Relaxed structures: Pnma Ir2Si(100) on Amm2 BaTiO3(100)

1 cell of Ir2Si(100) on 2 of BaTiO3(100), with [010] along [011]; the film is strained by +5.0% and +0.9% in the plane and −2.9% along its normal. The learned potential PET-MAD placed the film on the substrate, for up to three pairs of terminations. DFT then relaxed up to 6 Å on each side of the interface, with the rest of the substrate held and the rest of the film rigid, and the same atoms of each slab alone.

The interface (10 Ba, 20 Ir, 30 O, 10 Si and 10 Ti atoms), relaxed in r2SCAN+rVV10:
80
Lattice="4.0134 0 0 0.0211 8.0268 0 0 0 44.8" pbc="T T F"
O 2.067 2.065 6.897
Ba 0.015 4.011 6.944
O 2.078 6.078 6.897
Ba 0.026 8.024 6.944
O 2.048 0.068 8.803
O 0.071 2.046 8.803
Ti 1.984 1.973 8.789
O 2.058 4.082 8.803
Ti 1.995 5.986 8.789
O 0.082 6.06 8.803
Ba 0.006 0.003 10.84
O 2.067 2.062 10.832
Ba 0.017 4.017 10.84
O 2.077 6.075 10.832
O 2.056 0.081 12.802
Ti 1.97 1.965 12.802
O 0.087 2.055 12.802
O 2.066 4.095 12.802
Ti 1.981 5.979 12.802
O 0.097 6.069 12.802
Ba 0.005 0.005 14.788
O 2.067 2.062 14.788
Ba 0.016 4.019 14.788
O 2.078 6.075 14.788
O 2.056 0.081 16.773
Ti 1.97 1.965 16.773
O 0.087 2.055 16.773
O 2.066 4.095 16.773
Ti 1.981 5.979 16.773
O 0.097 6.069 16.773
Ba 0.005 0.005 18.759
O 2.067 2.062 18.759
Ba 0.016 4.019 18.759
O 2.078 6.075 18.759
Ti 1.972 1.966 20.739
O 0.092 2.055 20.742
O 2.065 4.103 20.725
Ti 1.99 5.977 20.741
O 2.058 0.08 20.751
O 0.102 6.076 20.75
Ba 0.035 0.003 22.718
O 2.06 2.088 22.705
Ba 0.038 4.055 22.716
O 2.07 6.008 22.755
O 2.051 0.058 24.467
O 4.016 2.204 24.63
Ti 2.105 2.017 24.665
Ti 2.07 5.998 24.75
O 1.906 4.043 24.812
O 0.044 6.051 24.792
Ir 0.45 3.281 26.392
Ir 2.214 0.064 26.495
Ir 0.11 6.035 26.919
Si 0.245 0.969 27.286
Si 2.205 4.854 27.642
Ir 2.413 2.429 28.008
Ir 2.299 7.153 28.839
Ir 0.337 4.098 28.931
Ir 0.355 1.073 29.641
Si 0.304 6.404 29.877
Si 2.336 2.418 30.386
Ir 2.338 4.979 30.623
Ir 2.328 0.041 31.322
Ir 0.324 3.238 31.495
Ir 0.337 6.221 32.249
Si 0.317 0.827 32.434
Si 2.337 4.843 32.959
Ir 2.329 2.213 33.142
Ir 2.343 7.276 33.89
Ir 0.326 4.026 34.002
Ir 0.316 1.013 34.874
Si 0.334 6.495 34.996
Ir 2.333 5.071 35.55
Si 2.324 2.262 35.587
Ir 0.318 3.374 36.545
Ir 2.338 7.797 36.559
Ir 0.328 5.976 37.303
Si 0.313 0.73 37.536
Si 2.334 4.611 37.912
Ir 2.325 2.178 37.95

The strained slab of Pnma Ir2Si(100) alone (20 Ir and 10 Si atoms), relaxed in r2SCAN+rVV10:
30
Lattice="4.0134 0 0 0.0211 8.0268 0 0 0 25.6" pbc="T T F"
Ir 0.359 3.508 7.024
Ir 2.382 7.973 7.134
Si 2.369 4.705 7.608
Si 0.355 1.089 7.695
Ir 0.369 6.181 7.971
Ir 2.364 2.34 8.551
Ir 0.36 3.953 9.546
Ir 2.375 7.22 9.523
Ir 0.354 1.11 10.211
Si 0.367 6.257 10.43
Si 2.363 2.48 10.913
Ir 2.37 4.979 11.217
Ir 2.357 0.073 11.94
Ir 0.358 3.243 12.095
Ir 0.37 6.226 12.848
Si 0.351 0.832 13.034
Si 2.371 4.848 13.559
Ir 2.363 2.218 13.742
Ir 2.377 7.281 14.49
Ir 0.359 4.031 14.602
Ir 0.35 1.018 15.474
Si 0.368 6.5 15.596
Ir 2.367 5.076 16.15
Si 2.357 2.267 16.187
Ir 0.351 3.379 17.145
Ir 2.372 7.802 17.159
Ir 0.362 5.981 17.902
Si 0.347 0.735 18.136
Ir 2.359 2.183 18.55
Si 2.368 4.617 18.512

The interface (10 Ba, 20 Ir, 30 O, 10 Si and 10 Ti atoms), relaxed in r2SCAN+rVV10:
80
Lattice="4.0134 0 0 0.0211 8.0268 0 0 0 46.08" pbc="T T F"
O 2.067 2.065 7.129
O 2.078 6.078 7.129
Ba 0.015 4.011 7.176
Ba 0.026 8.024 7.176
O 2.048 0.068 9.035
O 0.071 2.046 9.035
Ti 1.984 1.973 9.021
O 2.058 4.082 9.035
Ti 1.995 5.986 9.021
O 0.082 6.06 9.035
Ba 0.006 0.003 11.072
O 2.067 2.062 11.064
Ba 0.017 4.017 11.072
O 2.077 6.075 11.064
O 2.056 0.081 13.034
Ti 1.97 1.965 13.034
O 0.087 2.055 13.034
O 2.066 4.095 13.034
Ti 1.981 5.979 13.034
O 0.097 6.069 13.034
Ba 0.005 0.005 15.02
O 2.067 2.062 15.02
Ba 0.016 4.019 15.02
O 2.078 6.075 15.02
O 2.056 0.081 17.006
Ti 1.97 1.965 17.006
O 0.087 2.055 17.006
O 2.066 4.095 17.006
Ti 1.981 5.979 17.006
O 0.097 6.069 17.006
Ba 0.005 0.005 18.991
O 2.067 2.062 18.991
Ba 0.016 4.019 18.991
O 2.078 6.075 18.991
O 2.059 0.094 20.978
Ti 1.967 1.961 20.972
O 0.095 2.052 20.986
O 2.069 4.092 20.958
Ti 1.975 5.968 20.963
O 0.108 6.068 20.971
O 2.087 6.037 22.929
Ba 0.018 0.017 22.992
O 2.059 2.082 22.997
Ba 0.021 4.016 22.967
O 2.058 0.063 24.745
O 2.074 4.037 24.923
Ti 1.935 5.945 24.851
O 0.123 5.982 24.865
Ti 2.056 2.122 24.96
O 0.056 2.061 25.073
Ir 2.102 7.896 26.721
Ir 0.062 1.968 27.163
Si 0.089 6.897 27.393
Si 2.076 3.248 27.775
Ir 2.089 5.666 28.259
Ir 2.074 0.95 29.009
Ir 0.075 3.992 29.036
Ir 0.083 7.065 29.814
Si 0.068 1.712 30.004
Si 2.086 5.715 30.578
Ir 2.08 3.147 30.755
Ir 2.071 0.028 31.486
Ir 0.078 4.874 31.623
Ir 0.066 1.847 32.385
Si 0.086 7.24 32.571
Si 2.079 3.225 33.096
Ir 2.087 5.854 33.279
Ir 2.074 0.864 34.026
Ir 0.076 4.029 34.169
Ir 0.088 7.128 34.929
Si 0.069 1.631 35.193
Si 2.093 5.866 35.685
Ir 2.079 2.984 35.855
Ir 2.077 0.183 36.634
Ir 0.087 4.894 36.598
Ir 0.071 1.847 37.575
Si 0.087 7.435 37.895
Ir 2.092 5.927 38.132
Si 2.079 3.133 38.295
Ir 0.075 4.208 39.01

The strained slab of Pnma Ir2Si(100) alone (20 Ir and 10 Si atoms), relaxed in r2SCAN+rVV10:
30
Lattice="4.0134 0 0 0.0211 8.0268 0 0 0 25.6" pbc="T T F"
Ir 2.087 0.077 6.647
Si 0.099 7.026 7.29
Ir 0.085 1.8 7.497
Si 2.095 3.264 7.801
Ir 2.103 5.745 8.064
Ir 2.092 0.841 9.028
Ir 0.092 4.098 9.016
Ir 0.1 6.942 9.74
Si 0.087 1.747 9.965
Si 2.103 5.589 10.433
Ir 2.096 3.071 10.705
Ir 2.109 7.951 11.456
Ir 0.095 4.82 11.593
Ir 0.083 1.764 12.349
Si 0.102 7.157 12.535
Si 2.095 3.142 13.059
Ir 2.103 5.771 13.242
Ir 2.091 0.781 13.989
Ir 0.093 3.946 14.132
Ir 0.104 7.045 14.892
Si 0.086 1.548 15.156
Si 2.11 5.783 15.649
Ir 2.095 2.901 15.818
Ir 2.093 0.1 16.597
Ir 0.104 4.811 16.561
Ir 0.087 1.764 17.538
Si 0.104 7.352 17.858
Ir 2.108 5.844 18.095
Si 2.096 3.05 18.258
Ir 0.091 4.125 18.973

The interface (10 Ba, 20 Ir, 30 O, 10 Si and 10 Ti atoms), relaxed in r2SCAN+rVV10:
80
Lattice="4.0134 0 0 0.0211 8.0268 0 0 0 44.8" pbc="T T F"
O 2.067 2.065 6.563
Ba 0.015 4.011 6.611
O 2.078 6.078 6.563
Ba 0.026 8.024 6.611
O 2.048 0.068 8.47
O 0.071 2.046 8.47
Ti 1.984 1.973 8.455
O 2.058 4.082 8.47
Ti 1.995 5.986 8.455
O 0.082 6.06 8.47
Ba 0.006 0.003 10.507
O 2.067 2.062 10.498
Ba 0.017 4.017 10.507
O 2.077 6.075 10.498
O 2.056 0.081 12.468
Ti 1.97 1.965 12.468
O 0.087 2.055 12.468
O 2.066 4.095 12.468
Ti 1.981 5.979 12.468
O 0.097 6.069 12.468
Ba 0.005 0.005 14.454
O 2.067 2.062 14.454
Ba 0.016 4.019 14.454
O 2.078 6.075 14.454
O 2.056 0.081 16.44
Ti 1.97 1.965 16.44
O 0.087 2.055 16.44
O 2.066 4.095 16.44
Ti 1.981 5.979 16.44
O 0.097 6.069 16.44
Ba 0.005 0.005 18.426
O 2.067 2.062 18.426
Ba 0.016 4.019 18.426
O 2.078 6.075 18.426
O 2.054 0.071 20.424
Ti 1.956 1.951 20.406
O 0.093 2.054 20.397
O 2.07 4.117 20.409
Ti 1.983 5.976 20.404
O 0.104 6.073 20.415
O 2.057 2.087 22.341
Ba 0.023 4.073 22.405
Ba 0.026 7.982 22.421
O 2.078 6.027 22.468
O 0.06 2.095 24.094
O 2.031 0.102 24.324
Ti 1.981 1.892 24.254
Ti 2.014 5.997 24.47
O 0.11 6.105 24.486
O 2.185 4.068 24.566
Ir 3.672 2.952 25.913
Ir 3.739 6.445 26.617
Si 3.701 0.789 26.911
Si 1.742 5.269 27.391
Ir 1.659 2.3 27.535
Ir 1.747 7.612 28.245
Ir 3.716 4.125 28.29
Ir 3.717 1.292 29.232
Si 3.735 6.571 29.237
Si 1.707 2.673 29.873
Ir 1.711 5.25 29.95
Ir 1.706 0.272 30.812
Ir 3.716 3.498 30.951
Ir 3.729 6.454 31.691
Si 3.709 1.06 31.876
Si 1.717 5.076 32.401
Ir 1.708 2.446 32.584
Ir 1.72 7.447 33.277
Ir 3.722 4.249 33.463
Ir 3.701 1.211 34.239
Si 3.726 6.792 34.644
Ir 1.722 5.31 35.027
Si 1.703 2.428 35.051
Ir 1.676 0.002 35.806
Ir 3.72 3.546 35.992
Ir 3.744 6.079 36.954
Ir 1.73 2.179 37.443
Si 1.731 4.734 37.415
Si 3.74 0.861 37.989
Ir 1.761 7.596 38.248

The strained slab of Pnma Ir2Si(100) alone (20 Ir and 10 Si atoms), relaxed in r2SCAN+rVV10:
30
Lattice="4.0134 0 0 0.0211 8.0268 0 0 0 25.6" pbc="T T F"
Ir 3.417 3.421 6.705
Si 1.48 4.677 7.074
Si 3.566 0.617 7.493
Ir 3.59 6.101 7.504
Ir 1.535 1.879 7.969
Ir 1.647 7.446 8.953
Ir 3.941 3.906 9.081
Ir 3.603 1.213 9.875
Si 3.71 6.328 9.89
Si 1.662 2.624 10.31
Ir 1.761 5.095 10.695
Ir 1.661 0.154 11.455
Ir 3.718 3.341 11.635
Ir 3.717 6.363 12.352
Si 3.697 0.969 12.538
Si 1.704 4.985 13.062
Ir 1.696 2.355 13.245
Ir 1.708 7.355 13.938
Ir 3.709 4.157 14.124
Ir 3.688 1.119 14.9
Si 3.714 6.7 15.306
Si 1.691 2.337 15.713
Ir 1.71 5.218 15.688
Ir 1.684 7.937 16.467
Ir 3.708 3.455 16.653
Ir 3.732 5.987 17.615
Ir 1.718 2.088 18.104
Si 1.719 4.642 18.076
Si 3.727 0.769 18.65
Ir 1.748 7.504 18.909
